Relaxed surfaces of Sr4RuO6 (R-3c)

Miller indices refer to the conventional cell with roughly a = 9.9 Å, c = 11.9 Å. A slab's termination, or an adsorbate's site, needn't be the most stable one. Unless it was free, the lattice is the bulk crystal's, which may come from another functional.

A (11-20) slab (36 O, 6 Ru and 24 Sr atoms), relaxed in r2SCAN:
66
Lattice="6.8788 0 0 -0.1784 9.6632 0 0 0 28.7532" pbc="T T F"
Sr 0.947 0.696 7.941
Sr 2.403 4.136 7.94
O 0.352 5.848 7.903
O 2.82 8.647 7.902
Sr 5.025 7.248 8.361
O 2.957 1.814 8.533
O 0.392 3.019 8.532
O 4.662 4.842 8.852
O 5.388 9.653 8.852
Sr 5.114 2.416 9.27
Ru 3.515 0.001 9.455
Ru 6.714 4.831 9.455
Sr 1.586 7.247 9.468
O 1.785 4.896 10.159
O 1.387 9.599 10.159
O 6.33 6.574 10.499
O 3.72 7.921 10.499
Sr 1.675 2.416 10.865
O 4.003 1.066 11.091
O 6.226 3.766 11.09
Sr 4.111 5.458 11.277
Sr 5.94 9.037 11.277
Sr 0.672 5.495 12.578
Sr 2.5 8.999 12.578
O 0.486 1.101 12.72
O 2.864 3.731 12.719
Sr 5.114 2.416 12.999
O 2.906 6.525 13.337
O 0.265 7.97 13.337
O 5.291 4.883 13.736
O 4.76 9.612 13.737
Sr 5.025 7.247 14.344
Ru 0 0 14.377
Sr 1.675 2.416 14.409
Ru 3.35 4.832 14.377
O 1.94 0.052 15.017
O 1.41 4.78 15.017
O 6.435 1.694 15.417
O 3.794 3.138 15.416
Sr 1.586 7.247 15.754
O 3.836 5.933 16.034
O 6.215 8.562 16.034
Sr 4.201 0.664 16.175
Sr 6.028 4.168 16.175
Sr 0.761 0.627 17.476
Sr 2.59 4.205 17.476
O 0.474 5.897 17.663
O 2.698 8.597 17.663
Sr 5.025 7.247 17.888
O 2.98 1.742 18.254
O 0.37 3.089 18.254
O 5.314 0.064 18.594
O 4.915 4.768 18.594
Sr 5.115 2.416 19.285
Ru -0.013 4.832 19.298
Ru 3.185 9.662 19.298
Sr 1.586 7.247 19.483
O 1.312 0.011 19.901
O 2.038 4.821 19.901
O 6.308 6.644 20.222
O 3.743 7.85 20.221
Sr 1.675 2.416 20.392
Sr 4.298 5.527 20.813
Sr 5.753 8.967 20.813
O 3.881 1.016 20.851
O 6.349 3.815 20.851

A (10-11) slab (24 O, 4 Ru and 16 Sr atoms), relaxed in r2SCAN with the first 15 atoms held:
44
Lattice="6.8788 0 0 -0.0892 6.8782 0 0 0 28.4413" pbc="T T F"
Sr 1.497 4.052 12.298
O 4.759 0.228 12.595
O 0.288 1.767 12.678
Ru 6.611 6.698 13.081
O 6.145 4.75 13.483
O 1.674 6.289 13.567
Sr 4.936 2.465 13.864
O 2.706 3.641 14.578
Sr 1.497 1.516 14.8
Sr 3.943 5.892 14.8
O 6.267 0.28 15.023
Sr 0.503 4.943 15.737
O 3.606 1.277 16.034
O 5.113 3.704 16.117
Ru 3.172 3.213 16.52
Sr 1.462 1.805 7.792
O 2.599 4.024 7.799
Sr 4.219 6.035 8.141
O 6.567 0.228 8.223
O 3.514 1.349 9.021
Sr 0.615 5.084 9.043
O 5.178 3.968 9.184
Ru 3.236 3.351 9.546
O 1.282 2.791 9.972
O 2.856 5.289 10.191
Sr 5.899 1.612 10.289
O 0.161 6.21 11.18
Sr 2.454 0.653 11.319
Sr 4.92 4.988 11.414
O 3.725 2.85 11.469
O 1.236 2.722 16.907
O 2.698 5.123 16.975
Sr 5.884 1.483 17.263
O 0.072 6.163 17.917
Sr 4.754 4.985 18.232
Sr 2.447 0.596 18.371
O 3.665 2.819 18.536
Sr 1.361 3.861 19.144
O 4.887 0.229 19.428
O 0.37 1.629 19.573
Ru 6.691 6.492 19.83
O 6.101 4.535 20.135
O 1.546 6.063 20.295
Sr 5.183 2.387 20.488

A (12-32) slab (48 O, 8 Ru and 32 Sr atoms), relaxed in r2SCAN:
88
Lattice="9.6648 0 0 -0.127 11.9651 0 0 0 26.6558" pbc="T T F"
Sr 7.205 3.197 7.411
O 8.246 5.251 7.929
O 9.367 2.388 7.986
O 5.205 2.196 8.184
O 1.43 4.645 8.223
Sr 0.282 6.923 8.173
Sr 2.092 2.071 8.378
O 0.694 11.55 8.645
Sr 5.452 11.934 8.802
O 7.651 10.945 8.941
Ru 9.467 4.045 9.104
Ru 9.322 10.008 9.146
O 1.572 8.704 9.377
O 8.358 8.331 9.52
Sr 3.931 8.007 9.773
Sr 7.146 6.074 9.939
O 7.785 3.44 10.012
O 4.679 5.559 10.035
Sr 8.844 1.044 10.067
O 0.982 2.906 10.414
O 9.601 5.702 10.43
Sr 2.216 10.895 10.368
O 3.617 1.037 10.488
Sr 2.308 4.987 10.459
O 4.553 10.278 10.491
Sr 5.372 2.978 10.58
O 6.401 0.606 10.952
O 9.549 10.374 11.058
Sr 6.966 9.807 11.204
O 5.713 7.671 11.506
Sr 0.487 7.861 11.595
O 2.922 7.039 11.743
Ru 4.543 11.919 11.844
Ru 4.66 5.957 12
O 6.378 4.891 12.214
Sr 8.862 4.049 12.334
Sr 2.264 2.052 12.493
O 3.567 4.295 12.462
O 9.455 1.351 12.71
O 2.842 11.249 12.732
O 4.692 1.542 13.084
Sr 7.075 0.926 13.23
Sr 3.918 8.917 13.18
O 5.606 10.825 13.185
Sr 7.041 6.928 13.426
O 8.384 8.994 13.471
Sr 0.406 10.902 13.476
O 9.425 6.312 13.571
O 4.661 6.503 13.945
O 1.483 8.57 13.924
O 0.885 3.559 14.194
Sr 2.187 5.802 14.163
Sr 5.254 3.805 14.322
O 7.738 2.963 14.441
Ru 9.456 1.897 14.656
Ru 9.446 7.9 14.811
O 1.529 0.815 14.913
O 8.403 0.183 15.15
Sr 3.837 11.958 15.061
Sr 7.023 10.012 15.452
O 4.441 9.445 15.598
O 7.716 7.248 15.703
Sr 8.744 4.876 16.076
O 4.515 2.152 16.226
Sr 2.144 2.867 16.196
O 3.47 4.948 16.242
O 0.834 6.817 16.168
O 9.436 9.541 16.165
Sr 2.109 8.924 16.288
O 9.437 2.295 16.621
O 6.331 4.414 16.644
Sr 5.272 6.81 16.588
Sr 6.971 1.78 16.717
Sr 0.394 11.812 16.883
O 5.632 11.488 17.136
O 2.752 11.115 17.278
Ru 4.667 9.811 17.51
Ru 4.649 3.809 17.552
O 6.339 8.874 17.715
Sr 8.537 7.885 17.853
O 3.63 8.269 18.011
Sr 2.359 5.783 18.277
O 3.021 3.209 18.433
Sr 4.17 0.931 18.483
O 8.911 5.658 18.472
O 5.871 2.603 18.727
O 4.75 5.466 18.67
Sr 6.911 4.657 19.245

A (13-41) slab (60 O, 10 Ru and 40 Sr atoms, net moment 0.8 μB), relaxed in r2SCAN with the first 43 atoms held:
110
Lattice="9.6648 0 0 -4.5785 14.6004 0 0 0 28.0942" pbc="T T F"
O 0.086 6.123 11.797
O 4.982 9.786 11.835
O 3.887 12.421 11.997
Sr -0.517 12.739 12.004
Sr 4.125 1.825 12.107
O 3.119 4.198 12.053
O 8.529 1.583 12.312
Sr 2.448 6.544 12.318
Sr 2.511 10.231 12.421
O 1.65 1.716 12.936
Ru 4.832 4.924 12.894
O -1.65 8.132 12.852
Sr 2.575 14.218 13.368
Sr 7.217 3.304 13.471
O 1.136 8.266 13.476
O 6.546 5.651 13.736
Sr 5.539 8.024 13.682
Sr 5.603 11.71 13.785
O 1.2 12.028 13.791
O 4.683 0.062 13.953
Ru -0.063 1.685 14.047
O -0.086 3.726 13.992
O 4.855 3.307 14.141
O 5.046 14.243 14.103
O 3.76 5.942 14.303
Sr -0.644 6.259 14.31
Sr -0.58 9.946 14.413
O -1.586 12.319 14.359
Sr 2.321 0.065 14.624
O 3.823 9.704 14.618
Sr 2.384 3.751 14.727
O 7.888 1.653 15.158
O -3.056 9.837 15.242
Ru 0.127 13.045 15.2
Sr 2.448 7.739 15.674
O 1.009 1.786 15.782
Sr 2.511 11.425 15.777
Sr 5.412 1.544 15.988
O 1.84 13.772 16.042
Sr 5.476 5.231 16.091
O 1.073 5.548 16.097
O -0.023 8.183 16.259
O 4.873 11.847 16.298
O 3.345 0.037 7.952
O 6.162 0.429 8.452
Sr 2.014 2.029 8.463
Sr -2.322 12.747 8.916
O 1.986 4.403 9.139
Sr 0.259 5.963 9.166
O 5.862 10.355 9.289
Ru 4.565 0.182 9.399
Sr 0.797 10.162 9.445
O 0.131 12.539 9.464
O 4.97 12.977 9.479
O 4.303 2.097 9.582
Sr 2.56 13.214 9.645
O 0.153 1.665 9.739
Sr 4.19 4.451 9.834
O 8.255 4.491 9.777
Sr 7.438 2.201 9.911
Sr 4.181 8.562 9.918
O 3.111 10.773 9.913
O -0.863 8.083 9.974
O 1.855 8.22 10.633
Ru 4.914 11.452 10.592
O -1.607 14.523 10.628
O 5.777 0.078 11.113
Sr -2.315 9.696 11.077
Sr 7.286 6.027 11.235
Sr 0.655 3.492 11.344
O 4.8 6.561 11.435
O -3.015 12.015 11.415
Sr -3.988 14.582 11.361
O 5.849 3.879 11.559
Ru 0.084 8.142 11.737
O 0.027 10.196 11.71
Ru 4.883 9.782 16.342
O 4.932 7.703 16.371
Sr 4.226 14.422 16.464
O -1.734 5.845 16.641
O -0.965 14.098 16.639
Sr -0.698 3.434 16.694
O 0.153 11.441 16.706
O 3.767 3.273 16.99
Sr -2.375 8.191 16.956
Sr -2.348 11.889 16.992
Ru 0.03 6.481 17.49
O 6.645 3.318 17.599
O 3.073 9.832 17.59
Sr 2.504 1.384 18.006
O 5.89 9.773 18.118
O 1.896 7.21 18.211
Sr 0.726 9.32 18.213
Sr 0.862 13.547 18.218
Sr 2.312 4.848 18.467
O 5.152 1.277 18.582
O -0.094 1.404 18.559
O -0.054 4.812 18.614
O 4.853 5.369 18.596
Sr 4.184 7.767 18.619
Ru 4.963 3.3 18.743
O -0.953 7.515 18.821
Sr 4.436 11.47 18.838
O 3.321 13.795 18.916
Sr 7.366 5.314 19.199
Ru -4.35 14.207 19.16
O -3.109 12.84 19.271
Sr 7.393 1.597 19.584
O 3.353 3.048 19.652
O 6.111 3.469 20.232
